Relaxed point defects in MgSiAl6As8 (Pmn21)

Each is one defect in a periodic cell, named by the atoms that it adds and removes. Nearby atoms may have rearranged, and its site needn't be the most stable one. Unless it was free, the lattice is the bulk crystal's, which may come from another functional.

Mg in place of one As atom (Al24As31Mg5Si4, charge +3), loosely relaxed in r2SCAN:
64
Lattice="-8.0692 0 6.6006 -8.0692 0 -6.6006 0 -13.8371 0" pbc="T T T"
Mg -8.039 -1.201 -6.502
Mg -7.419 -10.743 -5.299
As -9.791 -11.554 -4.127
As -8.031 -8.131 -4.133
As -10.058 -4.651 -4.111
As -6.025 -4.664 -4.117
As -8.025 -1.099 -3.936
Mg -4.396 -12.632 -3.4
Mg -11.913 -12.813 -3.284
Al -12.087 -5.776 -3.258
Al -8.031 -5.736 -3.258
Al -3.989 -5.741 -3.253
Al -6.002 -2.358 -3.277
Al -10.1 -2.33 -3.269
Si -7.782 -12.662 -3.247
Al -10.036 -9.259 -3.23
Al -5.969 -8.861 -3.046
Al -13.993 -11.63 -1.28
As -8.007 -12.597 -0.873
As -10.068 -9.234 -0.783
As -2.02 -9.24 -0.778
As -12.091 -5.829 -0.803
As -4.011 -5.819 -0.795
As -8.048 -5.743 -0.802
As -5.938 -2.353 -0.819
As -14.017 -2.334 -0.84
As -10.19 -2.34 -0.814
As -2.105 -2.305 -0.824
As -4.06 -12.804 -0.743
As -6.017 -9.251 -0.679
As -14.107 -9.238 -0.714
As -12.009 -12.808 -0.642
Al -2.059 -11.569 -0.016
Al -9.993 -11.524 0.032
Al -12.053 -8.094 0.038
Al -14.044 -4.63 0.025
Al -10.116 -4.643 0.02
Al -5.987 -4.645 0.031
Al -2.057 -4.608 0.028
Si -12.113 -1.289 0.005
Si -4.034 -1.267 -0.01
Mg -8.06 -1.166 0.001
Al -6.02 -11.605 0.11
Al -8.069 -8.052 0.054
Al -3.997 -8.075 0.079
As -4.013 -1.293 2.349
As -12.141 -1.209 2.373
As -10.094 -11.553 2.504
As -12.012 -8.115 2.505
As -4.005 -8.145 2.545
As -8.081 -8.009 2.519
As -10.063 -4.587 2.482
As -6.038 -4.635 2.49
As -8.075 -1.094 2.603
As -6.196 -11.55 2.666
Si -8.208 -12.694 3.32
Al -6.116 -9.144 3.341
Al -8.063 -5.703 3.327
Al -10.14 -2.267 3.318
Al -6.012 -2.316 3.302
Al -9.998 -9.257 3.355
As -8.084 -12.65 5.723
As -8.056 -5.673 5.79
Al -8.108 -7.977 6.555

Mg in place of one As atom (Al24As31Mg5Si4, charge +5), relaxed in r2SCAN:
64
Lattice="-8.0692 0 6.6006 -8.0692 0 -6.6006 0 -13.8371 0" pbc="T T T"
As -10.049 -11.498 -4.17
As -6.082 -11.488 -4.165
As -8.068 -8.08 -4.199
As -10.062 -4.793 -4.235
As -6.073 -4.795 -4.235
Al -10.069 -9.123 -3.302
Al -6.065 -9.119 -3.297
Al -8.068 -5.832 -3.272
Al -10.756 -2.773 -3.268
Al -5.392 -2.767 -3.274
Mg -12.141 -12.674 -3.225
Mg -3.995 -12.679 -3.227
Si -8.065 -12.067 -3.241
Mg -8.054 -0.986 -2.398
As -10.103 -2.26 -0.962
As -6.025 -2.269 -0.958
As -8.07 -12.551 -0.942
As -14.104 -9.162 -0.88
As -10.079 -9.225 -0.864
As -6.054 -9.226 -0.862
As -2.029 -9.165 -0.879
As -12.059 -5.797 -0.91
As -4.07 -5.804 -0.907
As -8.066 -5.748 -0.851
As -13.916 -2.347 -0.802
As -2.219 -2.35 -0.806
As -12.119 -12.724 -0.667
As -4.021 -12.729 -0.668
Al -12.08 -8.087 -0.059
Al -4.052 -8.092 -0.058
Al -14.051 -4.686 -0.088
Al -2.081 -4.686 -0.087
Si -12.058 -1.158 -0.054
Si -4.074 -1.16 -0.05
Al -10.11 -11.499 0.026
Al -6.027 -11.5 0.023
Al -14.148 -11.436 -0.034
Al -1.987 -11.441 -0.037
Al -8.066 -8.089 -0.016
Al -10.089 -4.652 -0.045
Al -6.039 -4.66 -0.044
Mg -8.063 -1.116 0.377
As -12.028 -1.186 2.315
As -4.11 -1.181 2.32
As -12.065 -8.162 2.392
As -4.073 -8.165 2.394
As -8.068 -8.022 2.423
As -10.073 -4.599 2.414
As -6.06 -4.598 2.415
As -9.973 -11.521 2.473
As -6.166 -11.523 2.472
As -8.073 -1.044 2.843
Al -12.05 -5.853 3.24
Al -4.08 -5.859 3.236
Al -8.065 -5.747 3.24
Al -10.014 -9.197 3.272
Al -6.122 -9.201 3.272
Al -10.117 -2.332 3.335
Al -6.025 -2.331 3.336
Si -8.069 -12.534 3.353
As -8.067 -12.493 5.713
As -8.067 -5.694 5.701
Mg -8.068 -1.137 6.049
Al -8.066 -8.033 6.535

Mg in place of one As atom (Al24As31Mg5Si4, charge -1), loosely relaxed in r2SCAN:
64
Lattice="-8.0692 0 6.6006 -8.0692 0 -6.6006 0 -13.8371 0" pbc="T T T"
Mg -8.075 -1.116 -5.589
As -10.046 -11.383 -4.172
As -6.081 -11.385 -4.171
As -10.136 -4.736 -4.168
As -6.001 -4.738 -4.167
As -8.067 -8.006 -4.134
Al -10.174 -2.337 -3.704
Al -5.967 -2.339 -3.702
Si -8.065 -12.509 -3.631
Mg -12.056 -12.739 -3.316
Mg -4.071 -12.741 -3.315
Al -10.072 -9.138 -3.302
Al -6.063 -9.141 -3.302
Al -8.069 -5.721 -3.317
Mg -8.07 -1.071 -2.703
As -8.07 -12.643 -1.081
As -10.151 -2.295 -1.027
As -5.992 -2.293 -1.021
As -14.115 -9.203 -0.857
As -2.028 -9.204 -0.858
As -12.087 -5.789 -0.857
As -4.058 -5.791 -0.858
As -10.092 -9.237 -0.828
As -6.052 -9.239 -0.828
As -8.072 -5.716 -0.839
As -12.088 -12.773 -0.715
As -4.051 -12.774 -0.713
As -2.041 -2.231 -0.65
As -14.103 -2.227 -0.645
Al -10.021 -11.592 -0.021
Al -6.117 -11.592 -0.021
Al -14.134 -11.517 -0.014
Al -2.002 -11.518 -0.013
Al -12.098 -8.084 -0.006
Al -8.071 -8.062 -0.015
Al -4.045 -8.085 -0.006
Al -14.07 -4.624 -0.015
Al -10.113 -4.561 -0.038
Al -6.029 -4.56 -0.039
Al -2.072 -4.626 -0.017
Si -12.023 -1.232 -0.027
Si -4.118 -1.234 -0.025
Mg -8.072 -1.147 0.198
As -8.067 -8.049 2.449
As -11.93 -1.272 2.352
As -4.209 -1.271 2.355
As -9.945 -11.583 2.494
As -6.186 -11.583 2.497
As -12.052 -8.116 2.461
As -4.084 -8.115 2.461
As -10.053 -4.572 2.471
As -6.083 -4.572 2.47
As -8.07 -1.092 2.722
Al -10.026 -9.254 3.278
Al -6.11 -9.255 3.28
Al -12.046 -5.794 3.276
Al -8.068 -5.757 3.272
Al -4.09 -5.794 3.276
Si -8.066 -12.667 3.438
Al -10.064 -2.308 3.452
Al -6.076 -2.308 3.455
As -8.071 -5.711 5.74
As -8.069 -12.721 5.848
Al -8.071 -8.046 6.589

Mg in place of one As atom (Al24As31Mg5Si4, charge -3), loosely relaxed in r2SCAN:
64
Lattice="-8.0692 0 6.6006 -8.0692 0 -6.6006 0 -13.8371 0" pbc="T T T"
Al -8.141 -8.109 -6.533
Mg -8.122 -1.142 -6.394
As -9.688 -11.606 -4.112
Si -6.454 -11.635 -4.11
As -8.17 -8.053 -4.069
As -10.164 -4.667 -4.104
As -6.101 -4.691 -4.103
As -8.1 -1.052 -3.872
Mg -11.888 -12.66 -3.354
Al -10.147 -9.39 -3.36
Al -6.235 -9.389 -3.299
Al -8.142 -5.781 -3.288
Al -4.059 -5.76 -3.279
Al -10.038 -2.329 -3.333
Al -6.18 -2.349 -3.337
Mg -4.361 -12.823 -3.183
As -8.089 -12.529 -1.086
As -14.183 -9.254 -0.814
As -10.215 -9.3 -0.815
As -6.113 -9.276 -0.796
As -2.108 -9.238 -0.801
As -12.164 -5.761 -0.825
As -8.129 -5.754 -0.803
As -4.095 -5.825 -0.809
As -14.085 -2.301 -0.814
As -10.227 -2.313 -0.827
As -6.013 -2.328 -0.826
As -2.156 -2.312 -0.813
As -12.163 -12.772 -0.724
As -4.138 -12.798 -0.625
Mg -8.112 -0.976 -0.062
Al -9.959 -11.686 0.045
Al -8.16 -8.133 -0.01
Al -4.13 -8.123 0.03
Al -12.17 -8.037 -0.026
Al -14.156 -4.607 0.03
Al -10.164 -4.597 0.026
Al -6.072 -4.615 0.02
Al -2.12 -4.621 0.026
Si -12.143 -1.216 0.011
Si -4.098 -1.246 0.039
Al -14.36 -11.649 0.059
Al -6.251 -11.625 0.101
Al -2.112 -11.545 0.141
Mg -12.315 -10.616 1.501
As -12.172 -1.33 2.381
As -4.035 -1.283 2.411
As -12.181 -8.103 2.515
As -8.139 -8.09 2.476
As -4.108 -8.137 2.501
As -10.096 -4.62 2.501
As -6.132 -4.626 2.498
As -10.105 -11.635 2.575
As -6.112 -11.578 2.563
As -8.096 -1.102 2.562
Si -8.065 -12.665 3.328
Al -6.145 -9.261 3.322
Al -8.119 -5.8 3.329
Al -4.108 -5.81 3.295
Al -10.144 -2.281 3.317
Al -6.056 -2.287 3.317
Al -10.102 -9.272 3.352
As -8.24 -12.646 5.659
As -8.134 -5.759 5.804

Mg in place of one As atom (Al24As31Mg5Si4, charge +2, atomic moments summing to 0.4 μB), loosely relaxed in r2SCAN:
64
Lattice="-8.0692 0 6.6006 -8.0692 0 -6.6006 0 -13.8371 0" pbc="T T T"
Mg -8.064 -1.198 -6.494
Mg -7.21 -10.864 -5.193
As -9.727 -11.542 -4.134
As -7.971 -8.107 -4.098
As -10.058 -4.677 -4.106
As -6.021 -4.649 -4.117
As -8.09 -1.181 -3.922
Mg -4.58 -12.457 -3.4
Mg -11.889 -12.773 -3.346
Al -12.088 -5.798 -3.266
Al -8.017 -5.755 -3.262
Al -3.993 -5.735 -3.251
Al -10.153 -2.37 -3.254
Al -6.012 -2.348 -3.283
Si -7.8 -12.775 -3.215
Al -9.98 -9.241 -3.247
Al -5.887 -9.206 -3.202
Al -13.977 -11.609 -1.297
As -8.009 -12.607 -0.84
As -10.053 -9.234 -0.793
As -2.006 -9.228 -0.796
As -12.096 -5.832 -0.806
As -4.022 -5.818 -0.791
As -8.054 -5.733 -0.801
As -14.034 -2.328 -0.827
As -10.219 -2.34 -0.797
As -5.953 -2.344 -0.819
As -2.126 -2.307 -0.82
As -11.983 -12.81 -0.71
As -4.05 -12.785 -0.738
As -5.998 -9.258 -0.746
As -14.094 -9.225 -0.715
Al -9.998 -11.523 0.046
Al -2.026 -11.546 -0.01
Al -8.034 -8.06 0.02
Al -0.036 -7.999 0.015
Al -14.053 -4.635 0.024
Al -10.126 -4.644 0.032
Al -5.996 -4.639 0.036
Al -2.064 -4.616 0.033
Si -12.135 -1.263 0.022
Si -4.049 -1.254 -0.008
Mg -8.079 -1.171 0.018
Al -6.014 -11.572 0.103
Al -12.03 -8.095 0.058
Al -4.004 -8.091 0.051
As -4.036 -1.278 2.355
As -12.183 -1.103 2.394
As -10.129 -11.544 2.52
As -3.989 -8.166 2.53
As -11.993 -8.065 2.513
As -8.055 -7.995 2.496
As -10.076 -4.551 2.495
As -6.04 -4.625 2.5
As -8.101 -1.083 2.618
As -6.21 -11.534 2.665
Si -8.223 -12.675 3.324
Al -9.99 -9.228 3.329
Al -6.103 -9.127 3.35
Al -8.073 -5.692 3.328
Al -6.034 -2.302 3.314
Al -10.186 -2.226 3.319
As -8.064 -12.643 5.73
As -8.064 -5.692 5.795

Mg in place of one As atom (Al24As31Mg5Si4, charge +4, atomic moments summing to 0.4 μB), loosely relaxed in r2SCAN:
64
Lattice="-8.0692 0 6.6006 -8.0692 0 -6.6006 0 -13.8371 0" pbc="T T T"
As -10.038 -11.474 -4.168
As -6.095 -11.474 -4.165
As -8.066 -8.059 -4.184
As -10.07 -4.774 -4.222
As -6.062 -4.781 -4.222
Mg -12.12 -12.657 -3.254
Mg -4.014 -12.661 -3.253
Si -8.067 -12.279 -3.317
Al -10.057 -9.146 -3.305
Al -6.076 -9.147 -3.303
Al -8.068 -5.816 -3.271
Al -10.705 -2.717 -3.28
Al -5.417 -2.73 -3.276
Mg -8.066 -1.043 -2.512
As -8.069 -12.555 -0.958
As -14.101 -9.172 -0.87
As -10.081 -9.223 -0.86
As -6.052 -9.223 -0.858
As -2.032 -9.174 -0.87
As -12.065 -5.799 -0.897
As -4.068 -5.803 -0.897
As -10.114 -2.273 -0.949
As -6.022 -2.278 -0.95
As -8.068 -5.745 -0.843
As -13.937 -2.337 -0.8
As -2.205 -2.338 -0.805
As -12.108 -12.728 -0.691
As -4.03 -12.732 -0.69
Al -14.053 -4.675 -0.077
Al -2.08 -4.676 -0.078
Si -12.062 -1.156 -0.059
Si -4.077 -1.158 -0.056
Al -14.134 -11.455 -0.02
Al -10.087 -11.509 0.012
Al -6.049 -11.508 0.008
Al -2 -11.458 -0.022
Al -12.08 -8.089 -0.043
Al -8.067 -8.089 -0.012
Al -4.051 -8.092 -0.041
Al -6.038 -4.65 -0.038
Al -10.095 -4.647 -0.037
Mg -8.066 -1.056 0.319
As -12.022 -1.176 2.311
As -4.118 -1.174 2.316
As -12.069 -8.159 2.412
As -4.065 -8.152 2.413
As -8.066 -8.021 2.434
As -10.073 -4.594 2.425
As -6.061 -4.591 2.425
As -9.968 -11.524 2.467
As -6.168 -11.522 2.464
As -8.07 -1.042 2.802
Al -12.047 -5.855 3.247
Al -4.085 -5.85 3.247
Al -8.065 -5.743 3.25
Si -8.067 -12.544 3.349
Al -10.017 -9.204 3.279
Al -6.115 -9.204 3.278
Al -10.107 -2.319 3.331
Al -6.033 -2.32 3.335
As -8.067 -12.493 5.71
As -8.068 -5.699 5.714
Mg -8.071 -1.116 6.184
Al -8.066 -8.043 6.549

Mg in place of one As atom (Al24As31Mg5Si4, charge -2, atomic moments summing to 0.4 μB), loosely relaxed in r2SCAN:
64
Lattice="-8.0692 0 6.6006 -8.0692 0 -6.6006 0 -13.8371 0" pbc="T T T"
Al -8.127 -8.085 -6.539
Mg -8.128 -1.184 -6.38
As -9.529 -11.586 -4.132
Si -6.647 -11.642 -4.133
As -8.146 -8.012 -4.075
As -10.163 -4.675 -4.11
As -6.088 -4.701 -4.11
As -8.093 -1.068 -3.86
Mg -11.821 -12.659 -3.332
Al -10.077 -9.356 -3.344
Al -6.256 -9.375 -3.285
Al -4.069 -5.793 -3.275
Al -8.135 -5.749 -3.275
Al -6.167 -2.366 -3.33
Al -10.041 -2.34 -3.326
Mg -4.5 -12.837 -3.139
As -8.08 -12.524 -1.076
As -10.19 -9.282 -0.809
As -6.103 -9.285 -0.79
As -14.171 -9.25 -0.81
As -2.087 -9.226 -0.803
As -12.162 -5.758 -0.827
As -4.092 -5.833 -0.806
As -8.126 -5.737 -0.795
As -14.08 -2.287 -0.812
As -10.241 -2.296 -0.822
As -5.998 -2.32 -0.823
As -2.165 -2.313 -0.81
As -12.171 -12.722 -0.688
As -4.132 -12.767 -0.59
Mg -8.11 -0.988 -0.079
Al -14.447 -11.647 -0.005
Al -8.135 -8.113 -0.005
Al -4.118 -8.128 0.027
Al -12.152 -8.029 -0.031
Al -14.149 -4.598 0.025
Al -10.168 -4.588 0.025
Al -6.062 -4.61 0.021
Al -2.12 -4.623 0.022
Si -12.149 -1.201 0.032
Al -9.935 -11.649 0.059
Al -6.254 -11.617 0.132
Al -2.067 -11.531 0.108
Si -4.091 -1.234 0.05
Mg -12.385 -10.652 1.406
As -12.178 -1.314 2.398
As -4.022 -1.266 2.423
As -12.179 -8.164 2.501
As -4.081 -8.179 2.5
As -8.124 -8.082 2.479
As -10.112 -4.643 2.499
As -6.113 -4.633 2.497
As -8.108 -1.135 2.543
As -10.16 -11.621 2.575
As -6.126 -11.599 2.592
Si -8.111 -12.701 3.291
Al -10.084 -9.27 3.348
Al -6.141 -9.271 3.32
Al -8.112 -5.789 3.327
Al -4.096 -5.832 3.296
Al -10.158 -2.301 3.321
Al -6.046 -2.287 3.32
As -8.274 -12.706 5.618
As -8.125 -5.745 5.8

Al in place of one Mg atom (Al49As64Mg7Si8, charge +1), relaxed in r2SCAN:
128
Lattice="8.0692 0 13.2013 -8.0692 0 13.2013 8.0692 -13.8371 0" pbc="T T T"
As 6.16 -11.524 2.463
As 4.038 -8.113 2.474
As 2.003 -4.611 2.472
As 0 -1.058 2.581
Si 8.069 -12.618 3.296
Al 6.095 -9.221 3.309
Al 4.026 -5.775 3.303
Al 2.032 -2.299 3.296
As 8.07 -12.576 5.656
As 2.027 -9.227 5.771
As 6.038 -9.227 5.779
As 4.036 -5.806 5.772
As 0.001 -5.72 5.785
As -2.131 -2.312 5.761
As 2.13 -2.313 5.761
As 4.037 -12.773 5.906
Al 6.083 -11.541 6.606
Al 10.057 -11.54 6.607
Al 4.034 -8.092 6.609
Al 8.069 -8.064 6.596
Al 2.063 -4.618 6.607
Al 6.012 -4.614 6.594
Si 4.038 -1.216 6.587
Mg -0.001 -1.114 6.575
As -4.031 -1.262 8.954
As 4.03 -1.262 8.953
As 1.902 -11.527 9.05
As 6.164 -11.533 9.083
As 9.975 -11.533 9.083
As 4.039 -8.116 9.079
As -0.001 -8.031 9.069
As 8.069 -8.029 9.065
As -2.006 -4.611 9.082
As 2.006 -4.612 9.083
As 6.067 -4.611 9.065
As -0.001 -1.064 9.175
Mg 4.024 -12.722 9.886
Mg 12.116 -12.722 9.886
Si 8.069 -12.644 9.899
Al 1.974 -9.22 9.896
Al 6.101 -9.216 9.904
Al 10.037 -9.216 9.904
Al 0 -5.751 9.905
Al 4.041 -5.772 9.895
Al 8.069 -5.746 9.903
Al -2.029 -2.294 9.881
Al 2.028 -2.293 9.88
Al 6.019 -2.301 9.893
As 0 -12.587 12.255
As 8.069 -12.647 12.305
As -2.03 -9.226 12.367
As 2.029 -9.228 12.366
As 6.05 -9.227 12.374
As 10.087 -9.228 12.373
As -4.023 -5.789 12.368
As 4.022 -5.789 12.368
As -0.001 -5.738 12.374
As 8.069 -5.705 12.374
As -5.89 -2.31 12.359
As -2.044 -2.273 12.389
As 2.045 -2.273 12.388
As 5.889 -2.31 12.36
As 4.032 -12.764 12.484
As 12.107 -12.763 12.484
Al 1.981 -11.535 13.202
Al 6.054 -11.537 13.213
Al 10.083 -11.539 13.213
Al 14.156 -11.534 13.201
Al 0 -8.079 13.206
Al 4.028 -8.088 13.207
Al 12.107 -8.088 13.207
Al 8.069 -8.049 13.202
Al -2.034 -4.628 13.22
Al 2.032 -4.629 13.219
Al 6.001 -4.616 13.209
Al 10.137 -4.615 13.209
Si -4.011 -1.18 13.22
Si 4.01 -1.18 13.22
Al 0 -1.102 13.197
Mg 8.069 -1.131 13.184
As -4.039 -1.245 15.569
As 4.037 -1.246 15.569
As 1.908 -11.524 15.664
As 6.145 -11.513 15.666
As 9.993 -11.514 15.666
As 4.031 -8.113 15.676
As -0.001 -8.034 15.674
As 8.069 -8.022 15.669
As -2.005 -4.62 15.68
As 2.006 -4.621 15.679
As 6.066 -4.61 15.674
As -0.001 -1.06 15.7
Mg 4.025 -12.711 16.52
Mg 12.113 -12.711 16.52
Si 8.069 -12.592 16.455
Al 1.974 -9.22 16.51
Al 6.094 -9.201 16.507
Al 10.044 -9.201 16.507
Al 0 -5.755 16.514
Al 4.044 -5.775 16.504
Al 8.069 -5.742 16.516
Al -2.059 -2.309 16.479
Al 2.058 -2.31 16.478
Al 6.036 -2.299 16.498
As 8.07 -12.607 18.814
As -2.109 -2.302 18.945
As 2.108 -2.303 18.945
As 2.031 -9.227 18.98
As 6.042 -9.227 18.973
As 4.035 -5.806 18.973
As 0.001 -5.721 18.976
As 4.032 -12.773 19.107
Al 6.087 -11.547 19.782
Al 10.053 -11.547 19.782
Al 4.036 -8.092 19.811
Al 8.069 -8.066 19.8
Al 2.059 -4.614 19.796
Al 6.008 -4.617 19.807
Si 4.029 -1.216 19.789
Mg 0 -1.117 19.827
As 6.167 -11.526 22.251
As 4.03 -8.116 22.28
As 2.003 -4.611 22.267
As -0.001 -1.068 22.415
Si 8.069 -12.62 23.097
Al 6.095 -9.22 23.098
Al 4.029 -5.772 23.097
Al 2.05 -2.301 23.093

Si in place of one Al atom (Al47As64Mg8Si9, charge +1), relaxed in r2SCAN:
128
Lattice="8.0692 0 13.2013 -8.0692 0 13.2013 8.0692 -13.8371 0" pbc="T T T"
As 6.168 -11.494 2.467
As 4.023 -8.109 2.47
As 2.016 -4.605 2.473
As 0.001 -1.046 2.592
Si 8.07 -12.605 3.304
Al 6.065 -9.198 3.328
Al 4.028 -5.79 3.316
Al 2.039 -2.29 3.302
As 8.07 -12.571 5.66
As 2.029 -9.218 5.777
As 6.028 -9.221 5.784
As 4.026 -5.803 5.774
As 0.001 -5.715 5.777
As -2.123 -2.302 5.765
As 2.122 -2.303 5.764
As 4.032 -12.771 5.888
Al 6.074 -11.546 6.601
Al 10.066 -11.546 6.602
Al 4.025 -8.085 6.623
Al 8.069 -8.088 6.579
Al 2.053 -4.605 6.608
Al 5.985 -4.598 6.584
Si 4.024 -1.206 6.605
Mg 0 -1.107 6.61
As 8.069 -8.016 9.047
As -4.034 -1.253 8.963
As 4.034 -1.254 8.963
As 1.911 -11.521 9.07
As 6.156 -11.52 9.064
As 9.983 -11.52 9.065
As 4.033 -8.109 9.088
As 0 -8.031 9.071
As -2.007 -4.605 9.075
As 2.008 -4.606 9.076
As 6.076 -4.612 9.054
As 0 -1.052 9.203
Mg 4.034 -12.717 9.91
Mg 12.106 -12.717 9.91
Si 8.069 -12.608 9.899
Al 1.972 -9.216 9.91
Al 6.098 -9.213 9.899
Al 10.041 -9.213 9.898
Al 4.038 -5.765 9.895
Al 0 -5.745 9.887
Al 8.069 -5.744 9.91
Al -2.039 -2.291 9.9
Al 2.039 -2.292 9.9
Al 6.03 -2.293 9.89
As 0 -12.571 12.26
As 8.069 -12.566 12.257
As -2.027 -9.215 12.386
As 2.027 -9.216 12.386
As 6.041 -9.216 12.37
As 10.097 -9.217 12.369
As -4.034 -5.794 12.375
As 4.033 -5.794 12.375
As 0 -5.716 12.362
As 8.069 -5.712 12.378
As -5.945 -2.306 12.357
As -2.119 -2.308 12.373
As 2.119 -2.308 12.373
As 5.945 -2.306 12.358
As 4.032 -12.774 12.504
As 12.106 -12.774 12.504
Al 1.988 -11.536 13.201
Al 6.076 -11.532 13.197
Al 10.062 -11.533 13.197
Al 14.149 -11.535 13.201
Al 4.038 -8.081 13.2
Al 8.07 -8.057 13.196
Al 12.099 -8.082 13.2
Al 0 -8.043 13.183
Al -2.047 -4.618 13.187
Al 2.046 -4.618 13.187
Al 6.009 -4.605 13.203
Al 10.129 -4.606 13.203
Si -4.034 -1.218 13.197
Si 4.035 -1.218 13.198
Mg 0 -1.097 13.196
Mg 8.069 -1.108 13.198
As -4.02 -1.287 15.559
As 4.021 -1.287 15.559
As 1.902 -11.494 15.668
As 6.156 -11.52 15.663
As 9.984 -11.52 15.663
As 4.047 -8.109 15.671
As 0 -7.975 15.698
As 8.069 -8.027 15.666
As -1.952 -4.625 15.699
As 1.953 -4.625 15.7
As 6.055 -4.604 15.675
As 0 -1.035 15.789
Mg 4.032 -12.727 16.494
Mg 12.107 -12.727 16.494
Si 8.07 -12.595 16.508
Al 2.005 -9.197 16.528
Al 6.104 -9.219 16.512
Al 10.035 -9.219 16.512
Al 4.043 -5.79 16.517
Si 0 -5.744 16.501
Al 8.07 -5.748 16.511
Al -2.012 -2.269 16.524
Al 2.012 -2.269 16.523
Al 6.031 -2.289 16.504
As 8.07 -12.567 18.865
As 0.001 -5.716 18.91
As 2.041 -9.222 18.984
As 6.04 -9.217 18.979
As 4.045 -5.803 18.975
As -2.123 -2.293 18.976
As 2.122 -2.294 18.976
As 4.037 -12.772 19.089
Al 6.075 -11.533 19.804
Al 10.064 -11.532 19.805
Al 4.044 -8.085 19.824
Al 8.069 -8.059 19.802
Al 2.086 -4.599 19.786
Al 6.018 -4.604 19.808
Si 4.043 -1.205 19.806
Mg 0 -1.096 19.819
As 6.158 -11.52 22.27
As 4.036 -8.109 22.288
As 1.994 -4.613 22.256
As 0 -1.054 22.401
Si 8.069 -12.613 23.103
Al 6.098 -9.216 23.111
Al 4.033 -5.765 23.096
Al 2.039 -2.293 23.091

Mg in place of one Al atom (Al47As64Mg9Si8, charge -1), relaxed in r2SCAN:
128
Lattice="8.0692 0 13.2013 -8.0692 0 13.2013 8.0692 -13.8371 0" pbc="T T T"
As 6.161 -11.514 2.463
As 4.043 -8.118 2.475
As 2.007 -4.612 2.476
As 0 -1.054 2.597
Si 8.069 -12.607 3.298
Al 6.116 -9.207 3.329
Al 4.045 -5.774 3.29
Al 2.042 -2.294 3.295
As 8.07 -12.574 5.664
As 2.026 -9.219 5.777
As 6.026 -9.23 5.797
As 4.039 -5.803 5.763
As 0 -5.723 5.78
As -2.125 -2.307 5.762
As 2.123 -2.308 5.762
As 4.034 -12.773 5.893
Al 6.075 -11.54 6.612
Al 10.064 -11.54 6.613
Al 4.032 -8.084 6.615
Al 8.069 -8.062 6.593
Al 2.066 -4.616 6.6
Al 6.005 -4.61 6.62
Si 4.032 -1.212 6.602
Mg -0.001 -1.111 6.606
As 1.906 -11.531 9.05
As -4.036 -1.251 8.963
As 4.034 -1.251 8.963
As 6.158 -11.526 9.077
As 9.98 -11.526 9.079
As 4.039 -8.107 9.075
As -0.001 -8.032 9.099
As 8.069 -8.027 9.067
As -2.012 -4.609 9.061
As 2.011 -4.61 9.061
As 6.06 -4.61 9.087
As -0.001 -1.061 9.201
Mg 4.026 -12.714 9.915
Mg 12.113 -12.714 9.915
Si 8.068 -12.62 9.912
Al 1.995 -9.231 9.919
Al 6.097 -9.211 9.912
Al 10.041 -9.211 9.911
Al 4.029 -5.772 9.913
Al -0.001 -5.723 9.916
Al 8.069 -5.746 9.915
Al -2.045 -2.301 9.902
Al 2.044 -2.301 9.902
Al 6.025 -2.294 9.907
As -0.002 -12.569 12.259
As 8.068 -12.586 12.271
As -2.118 -9.277 12.344
As 2.115 -9.278 12.344
As -0.002 -5.609 12.342
As 6.062 -9.217 12.379
As 10.074 -9.218 12.379
As -4.025 -5.809 12.382
As 4.023 -5.809 12.382
As 8.068 -5.716 12.385
As -5.948 -2.308 12.372
As -2.14 -2.3 12.367
As 2.138 -2.3 12.367
As 5.946 -2.308 12.373
As 4.034 -12.786 12.506
As 12.102 -12.786 12.506
Al 2.007 -11.533 13.189
Al 6.073 -11.535 13.197
Al 10.063 -11.535 13.198
Al 14.128 -11.532 13.189
Mg -0.001 -8.06 13.179
Al 4.042 -8.113 13.196
Al 8.069 -8.062 13.205
Al 12.093 -8.113 13.197
Al -2.043 -4.601 13.197
Al 2.04 -4.6 13.197
Al 5.998 -4.619 13.205
Al 10.138 -4.619 13.204
Si -4.035 -1.213 13.202
Si 4.034 -1.213 13.202
Mg -0.001 -1.129 13.201
Mg 8.068 -1.103 13.201
As -4.034 -1.256 15.563
As 4.033 -1.256 15.563
As 1.907 -11.515 15.663
As 6.156 -11.521 15.667
As 9.981 -11.521 15.668
As 4.026 -8.119 15.676
As 8.068 -8.03 15.677
As -1.993 -4.613 15.675
As 1.993 -4.613 15.675
As 6.062 -4.612 15.677
As 0 -8.022 15.753
As 0 -1.065 15.797
Mg 4.024 -12.715 16.499
Mg 12.114 -12.715 16.499
Si 8.069 -12.62 16.49
Al 1.953 -9.207 16.53
Al 6.087 -9.21 16.508
Al 10.051 -9.209 16.507
Al 0 -5.761 16.545
Al 4.024 -5.775 16.491
Al 8.069 -5.746 16.512
Al -2.044 -2.305 16.501
Al 2.043 -2.305 16.501
Al 6.027 -2.294 16.497
As 8.07 -12.577 18.847
As 2.042 -9.231 18.999
As 6.043 -9.218 18.979
As 4.031 -5.802 18.965
As 0 -5.7 19.013
As -2.127 -2.305 18.971
As 2.125 -2.306 18.971
As 4.034 -12.773 19.095
Al 6.08 -11.538 19.793
Al 10.058 -11.538 19.794
Al 4.036 -8.084 19.816
Al 8.069 -8.063 19.831
Al 2.066 -4.611 19.822
Al 6.004 -4.615 19.801
Si 4.035 -1.212 19.804
Mg -0.001 -1.11 19.807
As 6.163 -11.531 22.25
As 4.03 -8.107 22.276
As 2.008 -4.61 22.289
As -0.001 -1.063 22.399
Si 8.069 -12.618 23.101
Al 6.074 -9.231 23.119
Al 4.04 -5.772 23.114
Al 2.043 -2.294 23.108
